Relaxed point defects in Cu2ZnSiTeSe3 (Cm)

Each is one defect in a periodic cell, named by the atoms that it adds and removes. Nearby atoms may have rearranged, and its site needn't be the most stable one. Unless it was free, the lattice is the bulk crystal's, which may come from another functional.

Mn in place of one Cu atom (Cu11MnSe18Si6Te6Zn6, charge +2, atomic moments summing to 3.7 μB), loosely relaxed in r2SCAN:
48
Lattice="7.9517 -3.9651 -5.6459 4.0701 -7.9302 5.6434 -4.0701 -7.9302 -5.6434" pbc="T T T"
Se 4.001 -7.926 -7.15
Te 3.85 -11.889 -7.041
Cu 3.962 -14 -5.654
Cu 7.937 -10.025 -5.66
Mn 7.961 -18.047 -5.628
Cu -0.056 -10.057 -5.643
Cu 3.942 -9.789 -5.641
Cu 3.944 -6.071 -5.631
Cu 7.95 -5.799 -5.64
Se 1.946 -13.992 -4.349
Se 5.952 -13.748 -4.327
Se -2.062 -10.025 -4.325
Se 5.947 -10.024 -4.327
Se 1.94 -9.79 -4.322
Se 1.941 -6.063 -4.316
Se 5.951 -5.827 -4.321
Se 5.858 -17.942 -4.241
Se -1.969 -5.826 -4.234
Zn 2.073 -11.895 -2.988
Zn 6.029 -7.936 -2.954
Si 9.865 -7.937 -2.967
Zn 2.024 -3.966 -2.951
Zn 6.044 -15.785 -2.907
Si 9.918 -15.804 -2.891
Si 5.9 -11.883 -2.936
Zn -1.956 -7.986 -2.897
Si 1.886 -7.928 -2.927
Si 5.887 -4.002 -2.895
Se 4.06 -11.9 -1.532
Te -0.104 -11.825 -1.493
Se 0.064 -7.931 -1.504
Se 8.06 -7.919 -1.535
Se 4.043 -3.976 -1.515
Te 3.903 -15.878 -1.4
Te 7.926 -11.913 -1.419
Te 3.909 -7.942 -1.411
Te -0.088 -3.953 -1.394
Cu 8.007 -9.79 -0.059
Cu 4.033 -13.766 -0.031
Cu 4.024 -10.045 -0.016
Cu 0.003 -9.788 0.002
Cu 4.003 -5.841 -0.017
Se 2.009 -10.037 1.296
Se 6.028 -9.81 1.297
Se 1.993 -5.826 1.293
Zn 2.023 -7.93 2.618
Si 6.008 -7.937 2.653
Se 4.109 -8.024 3.999

Mn in place of one Cu atom (Cu11MnSe18Si6Te6Zn6, atomic moments summing to 3.9 μB), loosely relaxed in r2SCAN:
48
Lattice="7.9517 -3.9651 -5.6459 4.0701 -7.9302 5.6434 -4.0701 -7.9302 -5.6434" pbc="T T T"
Se 4.004 -7.925 -7.145
Te 3.834 -11.891 -7.045
Cu 7.941 -10.028 -5.658
Cu 3.961 -13.995 -5.646
Cu -0.073 -10.029 -5.639
Cu 3.936 -9.798 -5.637
Cu 3.942 -6.065 -5.623
Cu 7.934 -5.795 -5.642
Se 5.872 -17.952 -4.278
Se 1.941 -13.985 -4.348
Se 5.958 -13.756 -4.329
Se -2.082 -9.977 -4.328
Se 5.943 -10.022 -4.324
Se 1.929 -9.797 -4.32
Se 1.93 -6.049 -4.313
Se -1.996 -5.867 -4.253
Se 5.942 -5.826 -4.313
Zn 2.059 -11.893 -2.956
Zn 6.059 -15.824 -2.927
Si 9.917 -15.806 -2.919
Si 5.903 -11.888 -2.945
Zn -1.968 -7.952 -2.912
Si 1.874 -7.928 -2.936
Zn 6.041 -7.932 -2.946
Zn 2.023 -3.962 -2.931
Si 5.88 -3.989 -2.894
Se 4.077 -11.907 -1.53
Se 0.057 -7.938 -1.508
Se 8.072 -7.914 -1.537
Se 4.047 -3.973 -1.5
Te 3.903 -15.875 -1.432
Te -0.064 -11.881 -1.415
Te 7.916 -11.914 -1.43
Te 3.895 -7.936 -1.431
Te -0.098 -3.948 -1.387
Cu 8.009 -9.798 -0.063
Mn 0.032 -14.107 0.023
Cu 4.021 -13.782 -0.025
Cu 4.032 -10.036 -0.024
Cu 0.023 -9.796 0.01
Cu 3.994 -5.854 -0.005
Se 2.031 -9.996 1.304
Se 6.029 -9.819 1.293
Se 1.986 -5.831 1.303
Zn 2.043 -7.919 2.616
Si 6.002 -7.939 2.642
Si 1.948 -3.948 2.678
Se 4.115 -8.025 3.987

Mn in place of one Cu atom (Cu11MnSe18Si6Te6Zn6, charge -2, atomic moments summing to 2.6 μB), loosely relaxed in r2SCAN:
48
Lattice="7.9517 -3.9651 -5.6459 4.0701 -7.9302 5.6434 -4.0701 -7.9302 -5.6434" pbc="T T T"
Se 3.992 -7.927 -7.154
Te 3.803 -11.884 -7.069
Cu 3.981 -13.982 -5.671
Cu -0.088 -9.995 -5.634
Cu 3.938 -9.8 -5.64
Cu 3.934 -6.08 -5.613
Cu 7.893 -5.808 -5.609
Se 1.976 -13.919 -4.352
Se 5.904 -17.834 -4.322
Se 5.977 -13.773 -4.345
Se 5.945 -10.016 -4.319
Se -2.102 -9.908 -4.33
Se 1.927 -9.791 -4.326
Se 1.927 -6.039 -4.3
Se -1.979 -5.876 -4.271
Se 5.912 -5.934 -4.281
Zn 6.057 -15.81 -2.95
Zn 2.065 -11.878 -3.012
Si 5.906 -11.904 -2.966
Zn 6.047 -7.965 -2.933
Zn -2.003 -7.922 -2.91
Si 1.886 -7.927 -2.942
Zn 2.047 -4 -2.91
Si 5.797 -3.982 -2.938
Se 4.073 -11.914 -1.556
Te 3.897 -15.87 -1.472
Se 0.051 -7.92 -1.518
Se 8.075 -7.918 -1.537
Te 7.918 -11.933 -1.435
Te -0.033 -11.837 -1.448
Te 3.903 -7.959 -1.406
Se 4.005 -3.995 -1.418
Te -0.092 -3.942 -1.386
Cu 8.03 -9.81 -0.079
Mn 0.021 -14.019 0.03
Cu 4.032 -13.788 -0.047
Cu 4.064 -10.075 -0.006
Cu 0.056 -9.771 0.009
Cu 0.003 -6.055 -0.003
Cu 4.006 -5.887 0.042
Se 2.056 -9.983 1.321
Se 6.063 -9.954 1.292
Se 1.985 -5.892 1.331
Si 5.935 -7.96 2.596
Si 1.953 -3.933 2.646
Si 1.966 -11.856 2.72
Zn 2.081 -7.937 2.665
Se 4.077 -7.974 4.106

Mn in place of one Cu atom (Cu11MnSe18Si6Te6Zn6, charge -1, atomic moments summing to 3.2 μB), loosely relaxed in r2SCAN:
48
Lattice="7.9517 -3.9651 -5.6459 4.0701 -7.9302 5.6434 -4.0701 -7.9302 -5.6434" pbc="T T T"
Se 3.989 -7.928 -7.153
Te 3.835 -11.886 -7.065
Cu 3.985 -13.986 -5.672
Cu -0.069 -10.011 -5.646
Cu 3.945 -9.8 -5.641
Cu 3.943 -6.074 -5.62
Cu 7.925 -5.825 -5.602
Se 1.972 -13.934 -4.365
Se 5.888 -17.921 -4.3
Se 5.97 -13.762 -4.332
Se -2.075 -9.984 -4.325
Se 5.949 -10.026 -4.322
Se 1.935 -9.799 -4.327
Se 1.932 -6.039 -4.31
Se -1.99 -5.862 -4.277
Se 5.923 -5.856 -4.285
Zn 2.055 -11.887 -3.003
Zn 6.029 -15.834 -2.932
Si 9.91 -15.828 -2.92
Si 5.898 -11.897 -2.948
Zn -1.976 -7.945 -2.935
Si 1.872 -7.926 -2.949
Zn 6.028 -7.946 -2.938
Zn 2.033 -3.977 -2.943
Si 5.846 -3.978 -2.901
Te 3.868 -15.868 -1.456
Se 4.066 -11.907 -1.548
Se 0.054 -7.922 -1.512
Se 8.068 -7.92 -1.537
Se 4.027 -3.981 -1.472
Te 7.915 -11.926 -1.436
Te -0.062 -11.839 -1.434
Te 3.883 -7.949 -1.415
Te -0.099 -3.945 -1.392
Cu 8.024 -9.81 -0.079
Mn 0.017 -14.032 0.025
Cu 4.032 -13.781 -0.042
Cu 4.056 -10.06 -0.009
Cu 0.046 -9.767 0.02
Cu 0.01 -6.054 -0.001
Cu 4.01 -5.862 0.011
Se 2.049 -10.003 1.322
Se 6.054 -9.89 1.289
Se 2.001 -5.853 1.325
Si 5.93 -7.941 2.609
Zn 2.083 -7.931 2.668
Si 1.946 -3.95 2.676
Se 4.094 -7.996 4.107

Mn in place of one Cu atom (Cu11MnSe18Si6Te6Zn6, charge +1, atomic moments summing to 4.5 μB), loosely relaxed in r2SCAN:
48
Lattice="7.9517 -3.9651 -5.6459 4.0701 -7.9302 5.6434 -4.0701 -7.9302 -5.6434" pbc="T T T"
Se 4.001 -7.934 -7.135
Te 3.841 -11.902 -7.032
Mn 7.959 -18.068 -5.604
Cu 3.959 -14.006 -5.631
Cu 7.953 -13.77 -5.635
Cu -0.057 -10.058 -5.629
Cu 7.936 -10.035 -5.644
Cu 3.937 -9.806 -5.627
Cu 3.937 -6.073 -5.611
Cu 7.949 -5.817 -5.619
Se 1.938 -13.998 -4.337
Se 5.95 -13.756 -4.315
Se -2.061 -10.039 -4.31
Se 5.941 -10.035 -4.317
Se 1.934 -9.801 -4.311
Se 1.931 -6.074 -4.303
Se 5.943 -5.836 -4.308
Se 5.856 -17.952 -4.226
Se -1.972 -5.836 -4.221
Zn 2.083 -11.902 -2.972
Si 9.855 -7.952 -2.954
Zn 6.047 -15.791 -2.892
Si 9.91 -15.815 -2.876
Si 5.898 -11.891 -2.924
Zn -1.961 -7.999 -2.879
Si 1.891 -7.941 -2.916
Zn 6.032 -7.949 -2.941
Zn 2.034 -3.977 -2.938
Si 5.886 -4.014 -2.878
Se 4.066 -11.911 -1.519
Te -0.108 -11.848 -1.481
Se 0.066 -7.942 -1.495
Se 8.059 -7.932 -1.519
Se 4.048 -3.985 -1.502
Te 3.897 -15.888 -1.396
Te 7.916 -11.921 -1.412
Te 3.906 -7.953 -1.406
Te -0.09 -3.963 -1.386
Cu 4.028 -13.784 -0.02
Cu 4.022 -10.052 0.001
Cu 8.006 -9.808 -0.037
Cu 4.001 -5.859 -0.005
Se 2.005 -10.051 1.308
Se 6.021 -9.819 1.31
Se 1.992 -5.84 1.306
Zn 2.021 -7.945 2.636
Si 6.011 -7.944 2.661
Se 4.112 -8.037 4.011
